MgIn2TiN4 (P-6m2)

The formula and the starting structure were drawn at random, so another structure may well be more stable.

Method
Structure relaxed by PBEsol in the program VASP. Also run on that structure: the hybrid HSE06 (VASP). Relaxed separately: the machine-learned potential PET-OMAD-S.

Computing times, on virtual CPUs of a shared server
Method | k-points | One run
PBEsol (VASP) | 8×8×3 | not given
rSCAN (GPAW) | 8×8×3 | 6.2 min on 2 CPUs
HSE06 (VASP) | 5×5×2 | not given
PET-OMAD-S | n/a | under 1 s on 1 CPU
One run is the wall time to compute the 8-atom cell from scratch, at fixed geometry with those k-points, plus any analysis of its bands, orbitals and charges, which differs between methods.

The HSE06 k-mesh misses a band edge, which was reached by a step of 0.33 eV along the PBEsol bands. In PBEsol, the valence edge lies off the points of symmetry and was only roughly located, which at times puts the hole mass 10% or more off.

Structure
{"space_group": "P-6m2 (No. 187)", "abc_angstrom": [3.52, 3.52, 9.83], "angles": [90, 90, 120], "sites": [["N", "2i", 0.6667, 0.3333, 0.2149], ["N", "1a", 0, 0, 0], ["N", "1d", 0.3333, 0.6667, 0.5], ["Mg", "1f", 0.6667, 0.3333, 0.5], ["Ti", "1e", 0.6667, 0.3333, 0], ["In", "2h", 0.3333, 0.6667, 0.2718]]}

Stability
At 0 K, PBEsol finds no imaginary vibration at the zone centre.

Properties
Property | Method and value
Band gap (eV) | PBEsol gives 0.43, HSE06 gives 1.30
Formation energy (eV/atom) | PBEsol gives −0.495, PET-OMAD-S gives −0.494
Volume per atom (Å³) | PBEsol gives 13.19, PET-OMAD-S gives 13.19
Bulk modulus (GPa) | PBEsol gives 152, PET-OMAD-S gives 153
Harmonic-mean electron mass (m_e) | PBEsol gives 0.808
Harmonic-mean hole mass (m_e) | PBEsol gives 0.38

In PBEsol the gap is indirect; the valence edge is mainly N p; the conduction edge is mainly Ti d. PBE in the program Quantum ESPRESSO disagrees on the harmonic-mean electron mass, giving 0.093 m_e. Local-orbital PBE in the program CP2K disagrees on the formation energy, giving −0.368 eV/atom.